Relaxed crystal structures

BiWO4 (Pna21), relaxed in r2SCAN+U:
{"group": "Pna2_1", "cell": {"a": 5.591, "b": 4.934, "c": 12}, "sites": [["Bi", "4a", 0.9913, 0.0301, 0.002], ["W", "4a", 0.3677, 0.0053, 0.2531], ["O", "4a", 0.3244, 0.1643, 0.1032], ["O", "4a", 0.101, 0.7366, 0.2084], ["O", "4a", 0.1044, 0.2248, 0.3063], ["O", "4a", 0.3486, 0.8487, 0.4109]]}

BiW2O7 (P-1), relaxed in r2SCAN+U:
{"group": "P-1", "cell": {"a": 5.55, "b": 5.004, "c": 9.75, "alpha": 91.56, "beta": 100.56, "gamma": 88.14}, "sites": [["Bi", "2i", 0.7553, 0.7843, -0.01], ["W", "2i", 0.2351, 0.7738, 0.3221], ["W", "2i", 0.7256, 0.2772, 0.3041], ["O", "2i", 0.3955, 0.4682, 0.2489], ["O", "2i", 0.9953, 0.0259, 0.3543], ["O", "2i", 0.9074, 0.5332, 0.2534], ["O", "2i", 0.4949, -0.0237, 0.3532], ["O", "2i", 0.1393, 0.8923, 0.12], ["O", "2i", 0.6289, 0.1054, 0.117], ["O", "2i", 0.2566, 0.634, 0.4971]]}

BiWO4 (P2/c), relaxed in r2SCAN+U:
{"group": "P2/c", "cell": {"a": 5.286, "b": 5.624, "c": 5.351, "beta": 96.28}, "sites": [["Bi", "2f", 0.5, 0.7182, 0.25], ["W", "2e", 0, 0.1801, 0.25], ["O", "4g", 0.2121, 0.9242, 0.4949], ["O", "4g", 0.2542, 0.3974, 0.3804]]}

BiWO4 (P-1), relaxed in r2SCAN+U:
{"group": "P-1", "cell": {"a": 5.328, "b": 5.692, "c": 5.376, "alpha": 90, "beta": 96.96, "gamma": 88.89}, "sites": [["Bi", "2i", 0.5194, 0.7138, 0.2329], ["W", "2i", -0.0022, 0.1718, 0.2632], ["O", "2i", 0.2062, 0.9179, 0.4749], ["O", "2i", 0.1962, 0.089, -0.0357], ["O", "2i", 0.2234, 0.3946, 0.3637], ["O", "2i", 0.7154, 0.3821, 0.1206]]}

BiW2O7 (P2/c), relaxed in r2SCAN+U:
{"group": "P2/c", "cell": {"a": 9.768, "b": 5.025, "c": 5.499, "beta": 99.56}, "sites": [["Bi", "2e", 0, 0.214, 0.25], ["W", "4g", 0.3126, 0.2493, 0.7095], ["O", "2f", 0.5, 0.6426, 0.25], ["O", "4g", 0.117, 0.1063, 0.6315], ["O", "4g", 0.2548, 0.4853, 0.4218], ["O", "4g", 0.35, 0.0109, 0.971]]}

W3O8 (P-1), relaxed in r2SCAN+U:
{"group": "P-1", "cell": {"a": 5.529, "b": 5.558, "c": 6.246, "alpha": 82.49, "beta": 82.01, "gamma": 64.49}, "sites": [["W", "1a", 0, 0, 0], ["W", "2i", 0.3883, 0.3642, 0.7061], ["O", "2i", 0.1925, 0.6504, 0.8539], ["O", "2i", 0.1973, 0.1679, 0.791], ["O", "2i", 0.2941, 0.8716, 0.1926], ["O", "2i", 0.3661, 0.4101, 0.4199]]}

W3O8 (P2/c), relaxed in r2SCAN+U:
{"group": "P2/n", "cell": {"a": 9.423, "b": 5.794, "c": 4.915, "beta": 89.51}, "sites": [["W", "2e", 0.25, 0.662, 0.25], ["W", "4g", 0.013, 0.1778, 0.2371], ["O", "4g", 0.1054, 0.8928, 0.4174], ["O", "4g", 0.8894, 0.892, 0.0629], ["O", "4g", 0.1218, 0.4028, 0.3765], ["O", "4g", 0.8707, 0.3411, 0.0829]]}

W2O5 (P-3m1), relaxed in r2SCAN+U:
{"group": "P-3m1", "cell": {"a": 5.885, "c": 14.466}, "sites": [["W", "2c", 0, 0, 0.1302], ["W", "2d", "1/3", "2/3", 0.2524], ["W", "2d", "1/3", "2/3", 0.63], ["O", "1a", 0, 0, 0], ["O", "2d", "1/3", "2/3", 0.5117], ["O", "6i", 0.1637, 0.8363, 0.1695], ["O", "6i", 0.4986, 0.5014, 0.674]]}

W2O5 (Cm), relaxed in r2SCAN+U:
{"group": "Cm", "cell": {"a": 10.163, "b": 5.888, "c": 14.476, "beta": 102.51}, "sites": [["W", "2a", 0, 0, 0], ["W", "2a", 0.0855, 0, 0.2664], ["W", "2a", 0.2548, 0, 0.7535], ["W", "2a", 0.4898, 0, 0.5117], ["W", "2a", 0.6267, 0, 0.8744], ["W", "2a", 0.7884, 0, 0.3912], ["O", "2a", 0.0373, 0, 0.1331], ["O", "2a", 0.2218, 0, 0.6317], ["O", "2a", 0.4328, 0, 0.8032], ["O", "2a", 0.5389, 0, 0.6324], ["O", "2a", 0.636, 0, 0.4601], ["O", "2a", 0.824, 0, 0.9572], ["O", "2a", 0.9372, 0, 0.3108], ["O", "4b", 0.0704, 0.2459, 0.9608], ["O", "4b", 0.181, 0.246, 0.3041], ["O", "4b", 0.1854, 0.2474, 0.798], ["O", "4b", 0.3925, 0.2506, 0.4707]]}
